Relaxed structures from a DFT study of CH3O adsorbed on Pt(111)

They can include metastable forms and reference structures, such as a clean host or a free molecule. Learned potentials proposed many of the starting structures, and made any amorphous part.

A slab (CH3OPt76), relaxed in rev-vdW-DF2 with the first 38 atoms held:
81
Lattice="12.1874 0 0 -6.0937 10.5546 0 0 0 25" pbc="T T F"
Pt 0 0 6
Pt 4.811 0.555 6
Pt 9.622 1.111 6
Pt 2.245 1.667 6
Pt 7.056 2.222 6
Pt -0.321 2.777 6
Pt 4.49 3.333 6
Pt 9.301 3.889 6
Pt 1.924 4.444 6
Pt 6.735 5 6
Pt -0.641 5.555 6
Pt 4.169 6.111 6
Pt -3.207 6.666 6
Pt 1.604 7.222 6
Pt 6.414 7.777 6
Pt -0.962 8.333 6
Pt 3.849 8.888 6
Pt -3.528 9.444 6
Pt 1.283 9.999 6
Pt 3.207 0.37 8.283
Pt 8.018 0.926 8.283
Pt 0.641 1.481 8.283
Pt 5.452 2.037 8.283
Pt 10.263 2.592 8.283
Pt 2.886 3.148 8.283
Pt 7.697 3.703 8.283
Pt 0.321 4.259 8.283
Pt 5.132 4.814 8.283
Pt -2.245 5.37 8.283
Pt 2.566 5.925 8.283
Pt 7.377 6.481 8.283
Pt 0 7.036 8.283
Pt 4.811 7.592 8.283
Pt -2.566 8.147 8.283
Pt 2.245 8.703 8.283
Pt -5.132 9.258 8.283
Pt -0.321 9.814 8.283
Pt 4.49 10.369 8.283
Pt 1.599 0.186 10.537
Pt 6.414 0.74 10.538
Pt 3.854 1.859 10.537
Pt 8.666 2.399 10.537
Pt 1.281 2.968 10.549
Pt 6.108 3.52 10.536
Pt -1.272 4.072 10.548
Pt 8.35 5.189 10.538
Pt 0.962 5.731 10.548
Pt 5.783 6.291 10.534
Pt 3.212 7.396 10.538
Pt -4.165 7.968 10.536
Pt 0.635 8.514 10.536
Pt 5.45 9.067 10.535
Pt -1.929 9.634 10.537
Pt 2.885 10.174 10.537
Pt 11.23 1.3 10.579
Pt 3.529 4.626 10.577
Pt -1.597 6.846 10.578
Pt 4.819 0.569 12.843
Pt 9.579 1.074 12.845
Pt 2.267 1.654 12.808
Pt 7.062 2.222 12.838
Pt -0.375 2.636 12.83
Pt 4.565 3.321 12.849
Pt 9.285 3.887 12.806
Pt 2.088 4.466 12.823
Pt 6.754 5.009 12.844
Pt -0.729 5.687 12.826
Pt 4.233 6.144 12.848
Pt -3.253 6.705 12.85
Pt 1.616 7.252 12.805
Pt 6.424 7.78 12.839
Pt -0.974 8.405 12.849
Pt 3.852 8.883 12.84
Pt -3.523 9.459 12.848
Pt 1.28 10.008 12.837
Pt 6.102 10.495 12.845
O 0.323 4.261 14.115
C 0.317 4.258 15.557
H 0.936 3.419 15.906
H -0.72 4.139 15.902
H 0.731 5.214 15.908

A slab (CH3OPt76), relaxed in rev-vdW-DF2 with the first 38 atoms held:
81
Lattice="12.1874 0 0 -6.0937 10.5546 0 0 0 25" pbc="T T F"
Pt 0 0 6
Pt 4.811 0.555 6
Pt 9.622 1.111 6
Pt 2.245 1.667 6
Pt 7.056 2.222 6
Pt -0.321 2.777 6
Pt 4.49 3.333 6
Pt 9.301 3.889 6
Pt 1.924 4.444 6
Pt 6.735 5 6
Pt -0.641 5.555 6
Pt 4.169 6.111 6
Pt -3.207 6.666 6
Pt 1.604 7.222 6
Pt 6.414 7.777 6
Pt -0.962 8.333 6
Pt 3.849 8.888 6
Pt -3.528 9.444 6
Pt 1.283 9.999 6
Pt 3.207 0.37 8.283
Pt 8.018 0.926 8.283
Pt 0.641 1.481 8.283
Pt 5.452 2.037 8.283
Pt 10.263 2.592 8.283
Pt 2.886 3.148 8.283
Pt 7.697 3.703 8.283
Pt 0.321 4.259 8.283
Pt 5.132 4.814 8.283
Pt -2.245 5.37 8.283
Pt 2.566 5.925 8.283
Pt 7.377 6.481 8.283
Pt 0 7.036 8.283
Pt 4.811 7.592 8.283
Pt -2.566 8.147 8.283
Pt 2.245 8.703 8.283
Pt -5.132 9.258 8.283
Pt -0.321 9.814 8.283
Pt 4.49 10.369 8.283
Pt 1.619 0.176 10.54
Pt 11.248 1.288 10.531
Pt 3.862 1.841 10.541
Pt 8.669 2.396 10.537
Pt 1.291 2.956 10.535
Pt 6.104 3.512 10.545
Pt 3.532 4.621 10.539
Pt 8.342 5.175 10.545
Pt 0.957 5.719 10.538
Pt 5.765 6.303 10.521
Pt -1.597 6.839 10.543
Pt 3.203 7.396 10.538
Pt -4.164 7.956 10.538
Pt 0.642 8.507 10.536
Pt 5.455 9.072 10.54
Pt -1.906 9.624 10.541
Pt 2.887 10.164 10.531
Pt 6.441 0.767 10.612
Pt -1.314 4.057 10.611
Pt 9.691 1.034 12.784
Pt 2.277 1.652 12.838
Pt 4.503 3.323 12.822
Pt 1.944 4.431 12.843
Pt 6.682 5.081 12.767
Pt 4.159 6.107 12.842
Pt -3.193 6.661 12.821
Pt 1.618 7.191 12.836
Pt 6.432 7.793 12.842
Pt -0.948 8.31 12.841
Pt 3.871 8.857 12.842
Pt -3.501 9.435 12.836
Pt 1.308 9.923 12.848
Pt -6.053 10.531 12.843
Pt 4.812 0.525 12.851
Pt 7.078 2.119 12.878
Pt -0.246 2.738 12.851
Pt 9.398 3.845 12.875
Pt -0.605 5.55 12.854
O 8.014 3.271 14.411
H 9.139 1.747 15.334
C 8.499 2.61 15.589
H 7.628 2.267 16.169
H 9.079 3.342 16.171

A slab (CH3OPt76), relaxed in rev-vdW-DF2 with the first 38 atoms held:
81
Lattice="12.1874 0 0 -6.0937 10.5546 0 0 0 25" pbc="T T F"
Pt 0 0 6
Pt 4.811 0.555 6
Pt 9.622 1.111 6
Pt 2.245 1.667 6
Pt 7.056 2.222 6
Pt -0.321 2.777 6
Pt 4.49 3.333 6
Pt 9.301 3.889 6
Pt 1.924 4.444 6
Pt 6.735 5 6
Pt -0.641 5.555 6
Pt 4.169 6.111 6
Pt -3.207 6.666 6
Pt 1.604 7.222 6
Pt 6.414 7.777 6
Pt -0.962 8.333 6
Pt 3.849 8.888 6
Pt -3.528 9.444 6
Pt 1.283 9.999 6
Pt 3.207 0.37 8.283
Pt 8.018 0.926 8.283
Pt 0.641 1.481 8.283
Pt 5.452 2.037 8.283
Pt 10.263 2.592 8.283
Pt 2.886 3.148 8.283
Pt 7.697 3.703 8.283
Pt 0.321 4.259 8.283
Pt 5.132 4.814 8.283
Pt -2.245 5.37 8.283
Pt 2.566 5.925 8.283
Pt 7.377 6.481 8.283
Pt 0 7.036 8.283
Pt 4.811 7.592 8.283
Pt -2.566 8.147 8.283
Pt 2.245 8.703 8.283
Pt -5.132 9.258 8.283
Pt -0.321 9.814 8.283
Pt 4.49 10.369 8.283
Pt 1.601 0.179 10.535
Pt 6.41 0.746 10.537
Pt 11.224 1.285 10.537
Pt 3.844 1.851 10.537
Pt 8.659 2.406 10.539
Pt 6.099 3.524 10.537
Pt -1.276 4.064 10.537
Pt 3.526 4.634 10.549
Pt 8.353 5.186 10.536
Pt 0.973 5.738 10.547
Pt -1.593 6.855 10.538
Pt 3.207 7.397 10.548
Pt -4.159 7.957 10.534
Pt 5.457 9.062 10.538
Pt -1.92 9.634 10.536
Pt 2.88 10.18 10.536
Pt 1.288 2.966 10.579
Pt 5.774 6.292 10.577
Pt 0.648 8.512 10.578
Pt 4.815 0.569 12.848
Pt 9.619 1.119 12.838
Pt 2.254 1.606 12.845
Pt 7.064 2.234 12.843
Pt -0.363 2.739 12.845
Pt 4.512 3.319 12.807
Pt 9.306 3.888 12.839
Pt 1.87 4.302 12.829
Pt 6.81 4.986 12.849
Pt -0.658 5.552 12.806
Pt 4.333 6.132 12.823
Pt -3.188 6.675 12.845
Pt 1.516 7.352 12.824
Pt 6.478 7.809 12.848
Pt -1.008 8.371 12.85
Pt 3.861 8.918 12.804
Pt -3.519 9.446 12.839
Pt 1.271 10.07 12.849
Pt -6.091 10.549 12.84
O 2.567 5.926 14.114
C 2.558 5.923 15.556
H 3.172 5.082 15.907
H 1.52 5.811 15.899
H 2.978 6.877 15.907

A slab (CH3OPt76), relaxed in rev-vdW-DF2 with the first 38 atoms held:
81
Lattice="12.1874 0 0 -6.0937 10.5546 0 0 0 25" pbc="T T F"
Pt 0 0 6
Pt 4.811 0.555 6
Pt 9.622 1.111 6
Pt 2.245 1.667 6
Pt 7.056 2.222 6
Pt -0.321 2.777 6
Pt 4.49 3.333 6
Pt 9.301 3.889 6
Pt 1.924 4.444 6
Pt 6.735 5 6
Pt -0.641 5.555 6
Pt 4.169 6.111 6
Pt -3.207 6.666 6
Pt 1.604 7.222 6
Pt 6.414 7.777 6
Pt -0.962 8.333 6
Pt 3.849 8.888 6
Pt -3.528 9.444 6
Pt 1.283 9.999 6
Pt 3.207 0.37 8.283
Pt 8.018 0.926 8.283
Pt 0.641 1.481 8.283
Pt 5.452 2.037 8.283
Pt 10.263 2.592 8.283
Pt 2.886 3.148 8.283
Pt 7.697 3.703 8.283
Pt 0.321 4.259 8.283
Pt 5.132 4.814 8.283
Pt -2.245 5.37 8.283
Pt 2.566 5.925 8.283
Pt 7.377 6.481 8.283
Pt 0 7.036 8.283
Pt 4.811 7.592 8.283
Pt -2.566 8.147 8.283
Pt 2.245 8.703 8.283
Pt -5.132 9.258 8.283
Pt -0.321 9.814 8.283
Pt 4.49 10.369 8.283
Pt 6.422 0.742 10.54
Pt 3.855 1.849 10.534
Pt 8.667 2.409 10.534
Pt 1.286 2.963 10.541
Pt 6.1 3.518 10.54
Pt -1.282 4.074 10.534
Pt 3.531 4.625 10.54
Pt 8.341 5.186 10.543
Pt 0.965 5.74 10.541
Pt 5.775 6.294 10.537
Pt -1.601 6.853 10.54
Pt 3.212 7.402 10.536
Pt -4.165 7.962 10.54
Pt 0.646 8.517 10.542
Pt -1.918 9.632 10.533
Pt 2.891 10.183 10.54
Pt 1.593 0.183 10.581
Pt 11.239 1.283 10.582
Pt 5.46 9.08 10.565
Pt 4.826 0.569 12.835
Pt 9.603 1.135 12.824
Pt 2.278 1.698 12.822
Pt 7.062 2.238 12.837
Pt -0.313 2.821 12.824
Pt 4.508 3.347 12.835
Pt 9.311 3.903 12.835
Pt 1.939 4.461 12.837
Pt 6.747 5.004 12.839
Pt -0.63 5.574 12.835
Pt 4.178 6.119 12.835
Pt -3.192 6.673 12.838
Pt 1.607 7.234 12.837
Pt 6.433 7.759 12.822
Pt -0.947 8.342 12.837
Pt 3.835 8.885 12.821
Pt -3.487 9.443 12.822
Pt 1.287 10.012 12.838
Pt 0.012 0.018 12.932
O 0.04 0.053 14.913
H 6.243 8.562 15.346
H 4.591 9.27 15.371
C 5.662 9.48 15.594
H 5.769 9.689 16.674

A slab (CH3OPt76), relaxed in rev-vdW-DF2 with the first 38 atoms held:
81
Lattice="12.1874 0 0 -6.0937 10.5546 0 0 0 25" pbc="T T F"
Pt 0 0 6
Pt 4.811 0.555 6
Pt 9.622 1.111 6
Pt 2.245 1.667 6
Pt 7.056 2.222 6
Pt -0.321 2.777 6
Pt 4.49 3.333 6
Pt 9.301 3.889 6
Pt 1.924 4.444 6
Pt 6.735 5 6
Pt -0.641 5.555 6
Pt 4.169 6.111 6
Pt -3.207 6.666 6
Pt 1.604 7.222 6
Pt 6.414 7.777 6
Pt -0.962 8.333 6
Pt 3.849 8.888 6
Pt -3.528 9.444 6
Pt 1.283 9.999 6
Pt 3.207 0.37 8.283
Pt 8.018 0.926 8.283
Pt 0.641 1.481 8.283
Pt 5.452 2.037 8.283
Pt 10.263 2.592 8.283
Pt 2.886 3.148 8.283
Pt 7.697 3.703 8.283
Pt 0.321 4.259 8.283
Pt 5.132 4.814 8.283
Pt -2.245 5.37 8.283
Pt 2.566 5.925 8.283
Pt 7.377 6.481 8.283
Pt 0 7.036 8.283
Pt 4.811 7.592 8.283
Pt -2.566 8.147 8.283
Pt 2.245 8.703 8.283
Pt -5.132 9.258 8.283
Pt -0.321 9.814 8.283
Pt 4.49 10.369 8.283
Pt 1.61 0.193 10.544
Pt 6.421 0.75 10.537
Pt 11.236 1.298 10.535
Pt 8.68 2.415 10.527
Pt 1.311 2.962 10.54
Pt 6.09 3.539 10.527
Pt -1.266 4.071 10.537
Pt 3.533 4.634 10.538
Pt 8.339 5.19 10.539
Pt 0.971 5.742 10.54
Pt 5.77 6.314 10.539
Pt -1.604 6.837 10.516
Pt 3.21 7.419 10.541
Pt -4.168 7.97 10.54
Pt 0.647 8.525 10.548
Pt 5.446 9.09 10.54
Pt -1.918 9.634 10.547
Pt 3.881 1.823 10.613
Pt 2.852 10.188 10.612
Pt 0.025 0.034 12.845
Pt 9.681 1.171 12.843
Pt 7.108 2.34 12.769
Pt -0.285 2.808 12.836
Pt 4.505 3.413 12.847
Pt 9.338 3.933 12.833
Pt 1.947 4.474 12.845
Pt 6.749 5.063 12.837
Pt -0.616 5.562 12.835
Pt 4.182 6.153 12.842
Pt -3.208 6.693 12.835
Pt 1.624 7.24 12.828
Pt 6.421 7.817 12.837
Pt -0.98 8.275 12.766
Pt -3.522 9.47 12.828
Pt 4.825 0.647 12.896
Pt 2.249 1.706 12.858
Pt 3.884 8.914 12.853
Pt 1.349 10.072 12.896
O 6.139 0.096 14.498
H -0.759 8.783 15.083
C -0.355 9.727 15.512
H 0.527 9.49 16.127
H -1.135 10.205 16.123
